Relaxed structures from a DFT study of Zn on In's site next to interstitial H in In2O3 (Ia-3)

They can include metastable forms, forms that only their symmetry keeps from distorting, and reference structures, such as a clean host or a free molecule. Many lattices were held, and may come from another functional. Learned potentials proposed many of the starting structures, and made any amorphous part.

A supercell with the defect (1 H, 31 In, 48 O and 1 Zn atoms), relaxed in r2SCAN:
81
Lattice="0 10.157 0 0 0 -10.157 -10.157 0 0" pbc="T T T"
In -2.531 2.202 -10.15
In -7.618 7.953 -10.154
In -0.04 10.104 -10.154
Zn -7.552 3.152 -10.104
In -10.141 5.055 -10.143
O -6.613 1.363 -9.284
O -3.649 3.742 -9.198
O -8.736 6.425 -9.186
O -1.449 8.805 -9.177
O -0.976 1.41 -8.821
O -9.171 3.658 -8.811
O -4.116 6.51 -8.821
O -6.051 8.751 -8.821
O -3.767 0.982 -8.732
O -6.402 4.148 -8.723
O -1.345 6.041 -8.733
O -8.829 9.188 -8.732
In -5.123 2.56 -8.003
In -0.009 7.605 -7.952
In -7.282 0.017 -7.63
In -2.21 0.01 -7.612
In -7.967 5.068 -7.618
In -2.893 5.077 -7.621
In -10.144 2.544 -7.29
In -5.089 7.619 -7.28
O -8.82 0.963 -6.475
O -6.054 1.429 -6.455
O -1.346 4.109 -6.509
O -6.426 6.048 -6.503
O -3.742 9.191 -6.509
O -4.126 3.65 -6.433
O -9.194 6.496 -6.414
O -0.974 8.735 -6.417
O -1.421 1.346 -6.047
O -8.735 3.728 -6.03
O -3.66 6.422 -6.05
O -6.51 8.821 -6.05
In -5.075 0.007 -5.094
In -0.012 0.005 -5.07
In -7.615 2.191 -5.074
In -2.551 2.888 -5.092
In -5.082 5.075 -5.084
In -0.003 5.073 -5.082
In -7.613 7.258 -5.081
In -2.546 7.962 -5.081
O -3.657 1.346 -4.113
O -6.501 3.729 -4.115
O -1.427 6.42 -4.115
O -8.746 8.797 -4.13
O -6.414 0.96 -3.669
O -9.176 1.409 -3.663
O -0.97 3.653 -3.745
O -3.736 4.114 -3.659
O -6.047 6.497 -3.736
O -4.11 8.738 -3.742
O -8.814 6.027 -3.643
O -1.341 9.19 -3.647
In -5.084 2.549 -2.867
In -0.003 7.597 -2.886
In -7.94 10.096 -2.587
In -2.871 0.01 -2.542
In -7.272 5.053 -2.524
In -2.197 5.079 -2.543
In -10.143 2.583 -2.192
In -5.073 7.617 -2.2
O -1.268 0.986 -1.435
O -8.795 4.043 -1.397
O -3.732 6.055 -1.433
O -9.192 8.717 -1.352
O -6.414 9.187 -1.43
O -4.072 1.427 -1.347
O -6.036 3.67 -1.335
O -0.959 6.488 -1.336
O -1.426 3.738 -0.969
O -6.506 6.428 -0.972
O -3.645 8.83 -0.969
O -8.569 1.207 -0.847
H -7.821 1.093 -0.182
In -5.089 0.023 -0.009
In -5.077 5.081 -0.011
In -2.544 7.263 -0.003

A supercell with the defect (1 H, 31 In, 48 O and 1 Zn atoms), relaxed in HSE06:
81
Lattice="0 10.157 0 0 0 -10.157 -10.157 0 0" pbc="T T T"
In -2.531 2.204 -10.15
In -7.618 7.951 -10.153
In -0.042 10.099 -10.151
Zn -7.549 3.154 -10.102
In -10.145 5.057 -10.142
O -6.602 1.351 -9.28
O -3.648 3.743 -9.193
O -8.738 6.425 -9.181
O -1.45 8.806 -9.172
O -0.98 1.408 -8.82
O -9.175 3.672 -8.803
O -4.11 6.51 -8.822
O -6.057 8.749 -8.823
O -3.765 0.987 -8.735
O -6.397 4.145 -8.719
O -1.345 6.049 -8.734
O -8.831 9.181 -8.729
In -5.119 2.558 -8.001
In -0.009 7.605 -7.95
In -7.284 0.016 -7.631
In -2.21 0.009 -7.612
In -7.966 5.069 -7.616
In -2.89 5.077 -7.621
In -10.144 2.544 -7.29
In -5.089 7.62 -7.282
O -8.82 0.969 -6.468
O -6.059 1.428 -6.455
O -1.345 4.103 -6.508
O -6.425 6.054 -6.502
O -3.743 9.186 -6.51
O -4.12 3.652 -6.433
O -9.188 6.495 -6.413
O -0.98 8.735 -6.416
O -1.419 1.344 -6.051
O -3.661 6.421 -6.056
O -6.509 8.822 -6.057
O -8.736 3.728 -6.032
In -5.075 0.007 -5.095
In -0.012 0.003 -5.068
In -7.615 2.193 -5.073
In -2.552 2.887 -5.095
In -5.084 5.074 -5.086
In -0.003 5.074 -5.083
In -7.613 7.262 -5.081
In -2.546 7.959 -5.082
O -3.657 1.345 -4.108
O -6.501 3.729 -4.111
O -1.426 6.421 -4.11
O -8.745 8.799 -4.123
O -6.414 0.965 -3.673
O -9.171 1.407 -3.654
O -0.978 3.658 -3.748
O -3.737 4.109 -3.664
O -6.053 6.496 -3.739
O -4.104 8.739 -3.745
O -8.815 6.033 -3.644
O -1.339 9.184 -3.647
In -5.083 2.55 -2.867
In -0.003 7.595 -2.883
In -7.937 10.096 -2.584
In -2.87 0.01 -2.544
In -7.274 5.054 -2.524
In -2.203 5.082 -2.546
In -10.152 2.59 -2.2
In -5.074 7.617 -2.205
O -1.265 0.992 -1.432
O -8.804 4.043 -1.399
O -3.734 6.064 -1.434
O -6.412 9.18 -1.432
O -4.069 1.426 -1.348
O -6.032 3.684 -1.343
O -0.968 6.485 -1.337
O -9.187 8.712 -1.349
O -1.43 3.741 -0.977
O -6.506 6.429 -0.978
O -3.644 8.831 -0.978
O -8.567 1.19 -0.835
H -7.822 1.078 -0.177
In -5.086 0.019 -0.01
In -5.076 5.083 -0.011
In -2.545 7.265 -0.004

A supercell with the defect (1 H, 31 In, 48 O and 1 Zn atoms), relaxed in PBEsol:
81
Lattice="0 10.157 0 0 0 -10.157 -10.157 0 0" pbc="T T T"
In -2.531 2.2 -10.151
In -7.618 7.953 -10.153
In -0.034 10.105 -10.154
Zn -7.554 3.164 -10.106
In -10.143 5.055 -10.141
O -6.628 1.358 -9.301
O -3.651 3.741 -9.197
O -8.738 6.424 -9.182
O -1.448 8.806 -9.175
O -0.978 1.407 -8.819
O -9.165 3.658 -8.81
O -4.113 6.509 -8.821
O -6.053 8.755 -8.822
O -3.771 0.987 -8.735
O -6.403 4.145 -8.726
O -1.346 6.044 -8.735
O -8.829 9.18 -8.73
In -5.123 2.561 -8.006
In -0.01 7.605 -7.952
In -7.283 0.016 -7.632
In -2.21 0.01 -7.613
In -7.969 5.068 -7.615
In -2.894 5.077 -7.621
In -10.144 2.544 -7.289
In -5.09 7.62 -7.28
O -8.82 0.966 -6.473
O -6.058 1.428 -6.462
O -1.346 4.106 -6.507
O -6.427 6.051 -6.502
O -3.743 9.19 -6.509
O -4.125 3.652 -6.435
O -9.192 6.494 -6.413
O -0.978 8.738 -6.418
O -3.662 6.423 -6.053
O -6.509 8.821 -6.054
O -1.419 1.347 -6.05
O -8.737 3.728 -6.031
In -5.077 0.007 -5.096
In -0.012 0.005 -5.068
In -7.616 2.19 -5.074
In -2.551 2.889 -5.093
In -5.083 5.075 -5.085
In -0.004 5.073 -5.081
In -7.614 7.259 -5.08
In -2.546 7.963 -5.082
O -3.66 1.347 -4.111
O -6.5 3.728 -4.114
O -1.427 6.421 -4.113
O -8.748 8.799 -4.126
O -6.416 0.963 -3.674
O -9.174 1.408 -3.662
O -0.972 3.654 -3.742
O -3.736 4.112 -3.663
O -6.05 6.494 -3.736
O -4.108 8.741 -3.743
O -8.814 6.029 -3.645
O -1.341 9.186 -3.647
In -5.084 2.55 -2.869
In -0.003 7.596 -2.886
In -7.942 10.1 -2.578
In -2.872 0.01 -2.543
In -7.271 5.054 -2.525
In -2.195 5.078 -2.544
In -10.14 2.582 -2.189
In -5.073 7.617 -2.202
O -1.269 0.989 -1.433
O -8.792 4.042 -1.388
O -3.731 6.058 -1.434
O -9.19 8.712 -1.35
O -6.413 9.179 -1.43
O -4.073 1.425 -1.348
O -6.04 3.671 -1.336
O -0.962 6.483 -1.336
O -1.423 3.737 -0.971
O -6.504 6.427 -0.975
O -3.646 8.829 -0.973
O -8.564 1.199 -0.838
H -7.79 1.103 -0.156
In -5.089 0.021 -0.012
In -5.075 5.082 -0.014
In -2.543 7.264 -0.005

A supercell with the defect (1 H, 31 In, 48 O and 1 Zn atoms), relaxed in RPBE:
81
Lattice="0 10.157 0 0 0 -10.157 -10.157 0 0" pbc="T T T"
In -7.616 7.955 -10.152
In -0.036 10.106 -10.156
In -2.529 2.199 -10.15
Zn -7.558 3.15 -10.108
In -10.141 5.055 -10.142
O -6.624 1.357 -9.291
O -3.639 3.747 -9.202
O -8.727 6.419 -9.187
O -1.459 8.811 -9.178
O -0.97 1.417 -8.827
O -9.166 3.64 -8.822
O -4.119 6.519 -8.828
O -6.048 8.744 -8.826
O -3.772 0.982 -8.721
O -6.394 4.155 -8.712
O -1.339 6.039 -8.725
O -8.834 9.189 -8.721
In -5.123 2.561 -8.007
In -0.01 7.607 -7.953
In -7.28 0.018 -7.631
In -2.207 0.01 -7.612
In -7.971 5.066 -7.617
In -2.896 5.077 -7.622
In -10.143 2.542 -7.29
In -5.091 7.619 -7.278
O -8.826 0.96 -6.482
O -1.34 4.109 -6.522
O -6.422 6.046 -6.512
O -3.749 9.192 -6.52
O -6.053 1.44 -6.45
O -4.129 3.64 -6.43
O -9.197 6.504 -6.409
O -0.973 8.728 -6.41
O -1.43 1.342 -6.046
O -8.726 3.733 -6.028
O -3.652 6.416 -6.049
O -6.521 8.827 -6.049
In -5.075 0.008 -5.096
In -0.016 0.008 -5.065
In -7.617 2.188 -5.073
In -2.553 2.891 -5.094
In -5.084 5.074 -5.085
In -0.005 5.073 -5.083
In -7.614 7.257 -5.081
In -2.547 7.964 -5.082
O -3.648 1.341 -4.114
O -6.512 3.734 -4.118
O -1.438 6.414 -4.118
O -8.74 8.803 -4.133
O -0.97 3.641 -3.752
O -6.409 0.959 -3.66
O -9.177 1.417 -3.666
O -3.743 4.115 -3.651
O -6.045 6.505 -3.741
O -4.113 8.731 -3.748
O -8.82 6.024 -3.636
O -1.336 9.188 -3.635
In -5.086 2.548 -2.868
In -0.003 7.595 -2.888
In -7.942 10.099 -2.582
In -2.872 0.011 -2.542
In -7.271 5.053 -2.525
In -2.195 5.077 -2.545
In -10.142 2.586 -2.189
In -5.072 7.618 -2.2
O -1.262 0.984 -1.446
O -8.802 4.053 -1.406
O -3.737 6.053 -1.444
O -6.406 9.187 -1.438
O -4.075 1.436 -1.341
O -6.04 3.653 -1.327
O -0.957 6.495 -1.331
O -9.192 8.709 -1.346
O -1.435 3.744 -0.968
O -6.515 6.422 -0.972
O -3.634 8.835 -0.967
O -8.553 1.212 -0.836
H -7.797 1.089 -0.164
In -5.086 0.022 -0.008
In -5.077 5.079 -0.014
In -2.542 7.261 -0.005
